Relaxed structures from a DFT study of interstitial H near the interface of amorphous HfO2 on amorphous SiO2

They can include metastable forms and reference structures, such as a clean host or a free molecule. Learned potentials proposed many of the starting structures, and made any amorphous part.

A periodic cell (HHf80O300Si70, charge -1), relaxed in HSE06:
451
Lattice="11 11 0 -11 11 0 0 0 24.3671" pbc="T T T"
O 6.981 14.682 0.037
Hf -3.003 7.343 0.15
O -5.699 10.194 0.062
O -4.001 14.67 0.071
Hf -2.977 18.347 0.147
Hf 3.275 10.766 0.23
Si -3.016 13.379 0.193
Si 7.948 13.376 0.161
O 0.776 8.69 0.491
O 0.658 19.806 0.5
O 1.108 3.351 0.568
O 1.181 14.271 0.568
Hf 4.315 7.619 0.897
Hf -6.724 7.653 0.924
O -3.967 12.254 0.942
O 6.997 12.257 0.918
O -1.745 2.82 1.051
Hf -0.458 4.653 1.138
O -9.31 11.329 1.09
O -1.705 13.814 1.081
O 6.221 8.023 1.225
Hf -0.397 15.658 1.159
O -4.787 7.97 1.25
Hf -0.218 10.306 1.278
O 1.565 11.265 1.265
O -1.973 8.707 1.399
O -2.035 19.677 1.42
Hf -0.12 21.499 1.357
O -2.321 5.835 1.506
Hf -3.747 10.075 1.488
Hf 7.271 10.07 1.492
O -2.283 16.798 1.465
O -6.983 11.874 1.822
O 3.397 9.282 1.863
O 3.945 11.883 1.869
O -1.948 11.142 1.966
O 9.008 11.138 1.966
Hf -8.748 13.105 1.993
O -7.773 9.055 2.118
Hf 2.198 13.107 2.078
O 0.636 5.876 2.285
O 0.648 16.907 2.293
O 3.45 6.707 2.472
O -6.806 14.392 2.54
O 4.193 14.361 2.51
O 3.455 17.606 2.462
Hf 5.65 12.941 2.685
Hf -5.348 12.953 2.694
O 0.158 1.356 2.823
O 0.208 9.102 2.949
O -5.173 10.779 2.931
O 5.806 10.786 2.91
O 0.205 12.544 2.972
O -3.614 14.016 2.979
O 7.365 14.008 2.966
O 0.224 20.17 2.962
Hf -1.761 1.88 3.069
Hf -1.745 12.889 3.089
O -1.189 4.119 3.204
Hf -3.113 4.959 3.236
Hf 1.637 7.616 3.22
O -1.157 15.139 3.233
Hf -3.07 15.967 3.206
Hf 1.742 18.717 3.228
O -3.449 9.142 3.309
O 7.56 9.181 3.334
O 1.504 3.433 3.39
Hf -1.658 8.28 3.418
O 1.627 14.543 3.412
Hf -1.619 19.335 3.406
Hf -7.279 10.449 3.453
Hf 3.693 10.459 3.497
O -4.99 16.53 3.614
Hf 4.043 5.1 3.676
O -5.024 5.482 3.672
Hf 3.994 16.046 3.674
O -8.462 11.999 3.852
O 2.539 12.021 3.929
Hf 0.401 4.968 4.303
O -2.647 6.669 4.334
O -2.807 11.59 4.349
Hf 0.422 16.052 4.308
O -2.643 17.699 4.302
O -0.066 7.098 4.406
O 8.177 11.621 4.352
O -0.065 18.151 4.408
O 2.745 8.759 4.463
O 2.21 5.965 4.577
O -8.321 8.78 4.63
O -5.638 12.686 4.63
O 5.369 12.674 4.631
O 2.224 17.009 4.614
Hf -4.331 10.104 4.849
Hf 6.652 10.153 4.838
Hf 1.147 1.973 4.953
Hf 1.117 13.021 4.986
O -0.976 2.324 5.134
O -6.322 10.161 5.183
O 4.657 10.188 5.21
O -1.011 13.328 5.182
O -1.691 9.081 5.311
O -7.092 14.899 5.324
O -1.685 20.122 5.321
O -3.329 4.425 5.44
O 6.152 8.22 5.443
O 3.897 14.888 5.357
O -3.335 15.453 5.423
O -4.838 8.181 5.468
O 4.517 6.306 5.559
Hf -4.413 17.279 5.635
O 4.492 17.301 5.605
Hf -4.451 6.231 5.699
O -10.699 11.175 5.654
O 0.292 11.193 5.681
O 1.295 3.868 5.804
O 1.274 14.905 5.816
O -0.796 5.288 6.005
O -0.806 16.322 6.004
Hf 4.131 8.379 6.129
Hf 9.218 11.34 6.054
Hf -1.795 11.371 6.074
Hf -1.153 7.288 6.213
Hf -6.873 8.377 6.151
Hf -1.143 18.323 6.203
Hf -6.53 13.209 6.336
Hf 4.463 13.195 6.339
Hf -1.884 3.614 6.561
Hf 2.763 5.154 6.571
O -8.553 12.641 6.589
O 2.439 12.659 6.616
Hf -1.898 14.644 6.552
Hf 2.769 16.171 6.593
O -3.688 10.672 6.686
O 7.314 10.667 6.683
O -2.934 17.8 7.048
O -2.928 6.778 7.064
O 0.466 8.054 7.13
O 8.405 12.834 7.142
O 0.474 19.055 7.147
Hf 0.834 10.097 7.213
O -2.618 12.86 7.153
Hf 0.851 21.091 7.192
O 2.78 9.71 7.349
O 3.155 7.021 7.425
O -8.213 9.707 7.39
O -6.102 11.571 7.537
O 4.902 11.556 7.536
O 3.201 18.016 7.507
O -5.072 13.896 7.594
O 5.927 13.877 7.597
O 9.84 10.333 7.748
O -1.176 10.34 7.758
O 3.437 3.689 7.933
O 5.086 8.74 7.896
O -5.906 8.768 7.911
O 0.036 3.052 8.014
O 1.268 5.513 8.015
O 0.037 14.06 8.021
O 3.434 14.699 7.957
O 1.262 16.541 8.033
O -5.146 5.765 8.087
O -5.169 16.778 8.115
Hf -4.219 11.989 8.226
Hf 6.79 11.979 8.222
Hf 1.851 2.248 8.48
O -2.164 4.261 8.466
Hf 1.852 13.254 8.5
O -2.164 15.28 8.458
O -10.083 11.463 8.665
O 0.916 11.459 8.688
Hf 1.685 7.421 8.775
Hf 1.687 18.441 8.804
Hf 4.034 10.339 8.941
Hf -3.198 17.038 8.935
Hf -3.191 6.031 8.955
Hf -6.959 10.34 8.957
Hf -0.154 4.635 9.234
O -1.186 6.501 9.247
Hf -5.867 15.016 9.233
Hf 5.132 15.004 9.244
Hf -0.156 15.649 9.232
Hf -6.087 7.368 9.326
Hf 4.921 7.371 9.342
O -1.208 17.503 9.293
O -7.661 12.279 9.508
O 3.348 12.277 9.51
O 0.437 8.939 9.597
O 6.111 10.444 9.584
O -4.885 10.462 9.592
O -2.553 12.118 9.643
O 8.446 12.113 9.638
O 0.434 19.956 9.609
O -7.796 8.49 9.69
O 3.2 8.483 9.658
Hf -0.879 10.805 9.729
Hf 10.132 10.799 9.719
O -4.054 7.605 9.795
O 6.951 7.597 9.822
O 3.807 5.79 9.93
O -5.018 13.21 10.046
O 3.842 16.779 9.954
O 5.985 13.202 10.056
O -4.093 4.61 10.184
O -4.091 15.617 10.18
O 1.41 3.549 10.287
O 1.409 14.564 10.28
O 1.088 6.266 10.475
O 1.097 17.297 10.508
O 9.073 9.281 10.648
Hf -3.01 13.899 10.582
Hf 7.997 13.893 10.58
O -1.915 9.275 10.657
O -1.141 3.697 10.888
Hf -0.58 7.665 10.884
O -1.151 14.708 10.881
Hf -0.579 18.689 10.911
Hf -3.928 9.357 10.978
Hf 7.068 9.36 10.986
O -6.991 14.646 11.009
O 4.008 14.633 11.02
O -0.148 0.926 11.122
O -0.153 11.929 11.129
O -5.855 8.342 11.284
O 5.136 8.336 11.298
O -7.095 10.587 11.269
O 3.913 10.585 11.258
Hf 2.611 5.078 11.432
Hf -6.799 12.674 11.383
Hf 4.212 12.666 11.395
Hf 2.622 16.076 11.452
O -2.052 6.625 11.839
Hf 0.298 2.627 11.899
Hf 0.29 13.642 11.876
O -1.994 17.666 11.956
Si -6.803 9.303 12.202
Si 4.183 9.307 12.202
O -3.651 10.872 12.18
O 7.339 10.875 12.186
O 2.382 12.89 12.347
O -8.612 12.903 12.36
O -3.139 13.418 12.441
O 7.88 13.414 12.442
O 0.364 7.78 12.583
O 0.364 18.971 12.591
O -5.562 12.559 12.893
O 5.452 12.567 12.912
O 0.993 4.355 13.02
O 3.499 5.917 12.994
O -3.73 8.195 12.96
O 7.266 8.223 13.001
O -8.047 8.693 13.031
O 2.901 8.717 12.982
Si -4.003 12.177 13.046
O 1.045 15.377 12.957
O 3.5 16.896 13.032
Si 7.012 12.182 13.06
Si -2.625 7.007 13.272
O -5.774 9.731 13.414
O 5.197 9.74 13.424
Si -2.58 18.1 13.367
O 0.337 1.916 13.786
Si 1.823 12.433 13.832
O 0.319 12.972 13.768
O 1.856 10.854 13.947
Si -9.141 12.426 13.851
O -9.024 10.853 13.987
O -3.322 5.792 14.067
Si 0.042 7.553 14.133
Si -4.814 8.659 14.133
Si 0.074 18.659 14.133
Si 6.168 8.69 14.161
O -3.255 16.916 14.223
O -1.565 7.721 14.272
Si 2.238 9.363 14.328
O -1.337 15.192 14.255
O -1.525 18.863 14.338
O -1.363 4.168 14.416
Si 4.331 6.06 14.361
O -5.605 7.293 14.4
O 5.359 7.333 14.439
Si -8.669 9.359 14.387
Si 0.259 15.598 14.402
Si 4.345 17.038 14.391
Si 0.241 4.55 14.49
O -3.595 11.923 14.589
O 7.455 11.921 14.594
O -5.897 15.647 14.583
O 5.047 15.592 14.641
O 0.431 17.18 14.625
O 0.428 6.128 14.749
O 0.922 8.648 14.912
O -8.185 13.121 14.928
O 2.785 13.107 14.915
O 1.008 19.66 14.972
Si -2.657 4.804 15.175
Si -2.555 15.79 15.159
O -3.935 9.375 15.283
O 7.061 9.404 15.307
O 3.324 9.356 15.511
O -7.589 9.343 15.585
O 3.454 6.279 15.724
O -3.805 3.812 15.778
Si -3.381 10.855 15.754
Si 7.726 10.854 15.752
O -3.747 14.849 15.752
O 0.735 14.937 15.796
O 3.545 17.334 15.787
O 0.729 3.859 15.869
Si -5.364 14.946 15.946
Si 5.577 14.875 16
O 9.292 10.901 16.206
O -6.001 13.487 16.237
O -1.843 10.94 16.276
O 4.917 13.417 16.298
O -2.101 5.684 16.411
Si -7.532 13.006 16.395
Si 3.359 12.984 16.415
O -1.795 16.427 16.432
O 0.252 12.506 16.809
O 0.398 1.392 16.876
Si 3.36 9.953 17.003
O -4.261 11.247 17.045
O -7.725 11.53 16.984
O 3.024 11.518 16.976
Si -7.602 9.943 17.081
O 6.982 11.273 17.116
Si 0.868 13.999 17.098
Si 0.963 2.913 17.152
Si 4.151 6.184 17.188
O -5.929 15.84 17.193
Si 4.312 17.222 17.22
O 5.033 15.761 17.259
O 2.567 2.921 17.382
O -5.425 7.217 17.404
Si 10.074 11.624 17.441
Si -1.017 11.711 17.442
O 2.465 13.939 17.373
O 5.196 7.376 17.499
O 4.846 9.894 17.515
O -6.217 9.666 17.802
Si -2.035 5.759 18.012
O 2.432 9.055 17.962
O -8.668 9.155 18
Si -2.112 16.742 17.975
O -3.492 17.508 18.041
O -1.775 1.775 18.225
Si -4.832 10.321 18.218
Si 6.197 10.36 18.166
O -1.877 12.851 18.238
O 3.024 6.421 18.325
O 0.123 14.521 18.448
O 3.25 17.622 18.364
O 0.25 3.401 18.527
O -0.689 6.518 18.469
O -3.898 9.038 18.53
O -2.195 4.288 18.626
Si 6.397 7.493 18.571
O 6.982 8.997 18.55
O 10.397 10.536 18.599
O -0.588 10.638 18.573
O -0.946 17.655 18.574
O -3.236 6.559 18.659
Si -4.475 7.531 18.674
O -2.318 15.379 18.803
Si -1.256 3.073 19.049
Si 2.624 7.847 19.026
Si -1.338 14.141 19.069
Si 2.597 18.947 19.06
O -5.024 11.199 19.536
O 5.916 11.215 19.488
O 1.207 18.515 19.668
O 1.253 7.624 19.782
Si -0.291 7.236 19.86
Si -0.337 18.259 19.929
O 5.953 7.062 20.071
O -5.195 7.263 20.09
O 3.717 8.344 20.127
Si -1.076 10.22 20.063
Si 9.891 10.249 20.117
O -1.095 8.613 20.15
O -7.467 8.47 20.283
O 8.371 10.735 20.349
O -1.04 19.657 20.344
O -2.548 10.779 20.388
O -1.368 2.896 20.664
Si -3.963 11.476 20.705
Si 6.984 11.489 20.652
O 7.179 13.074 20.744
O -1.354 13.89 20.681
O -3.806 13.066 20.811
O -0.556 6.195 21.077
Si 4.764 7.536 21.066
Si -6.37 7.63 21.129
O -0.061 10.9 21.13
O -0.506 17.189 21.132
O 10.805 11.073 21.164
Si -2.698 2.856 21.596
Si -2.672 13.856 21.638
O 3.945 6.292 21.68
O 3.877 17.305 21.67
O -3.276 4.315 21.952
O 6.336 10.965 22.02
O -3.25 15.314 22
O -4.551 10.916 22.079
O 5.421 8.493 22.209
O -5.677 8.507 22.321
Si 0.381 0.413 22.633
O 1.039 1.918 22.626
Si -0.384 6.608 22.639
O 0.998 7.52 22.571
Si 0.429 11.335 22.596
H -7.062 11.361 22.577
O 0.981 12.876 22.588
O -5.849 15.226 22.679
O 5.136 15.262 22.663
Si -0.313 17.614 22.689
O 1.049 18.542 22.651
O 2.516 4.226 22.751
O 2.557 15.134 22.79
Si 3.849 5.177 22.863
O -9.388 10.305 22.866
O 1.727 10.289 22.928
Si 3.82 16.192 22.86
Si 6.118 9.727 23
O 8.482 13.064 23.013
Si -4.364 4.63 23.12
O -1.622 7.473 23.134
Si -4.905 9.724 23.064
O -2.46 13.068 23.053
Si -4.357 15.617 23.155
O -1.591 18.441 23.159
Si 1.922 2.936 23.536
O -4.236 6.153 23.537
Si 1.586 8.676 23.492
Si 1.946 13.815 23.516
O -4.258 17.144 23.577
Si 1.538 19.777 23.554
O -0.28 5.372 23.684
O -0.194 16.364 23.715
O 3.169 8.617 23.827
O -3.526 9.302 23.82
O 7.475 9.333 23.788
O -0.577 11.004 23.781
O -7.877 8.768 23.936
O 10.398 11.162 23.857
O 3.066 12.802 24.109
O 5.212 10.258 24.245
O 3.873 17.013 24.239
O 3.908 5.953 24.266
Hf -7.587 10.986 24.294
O -7.899 13.104 24.272
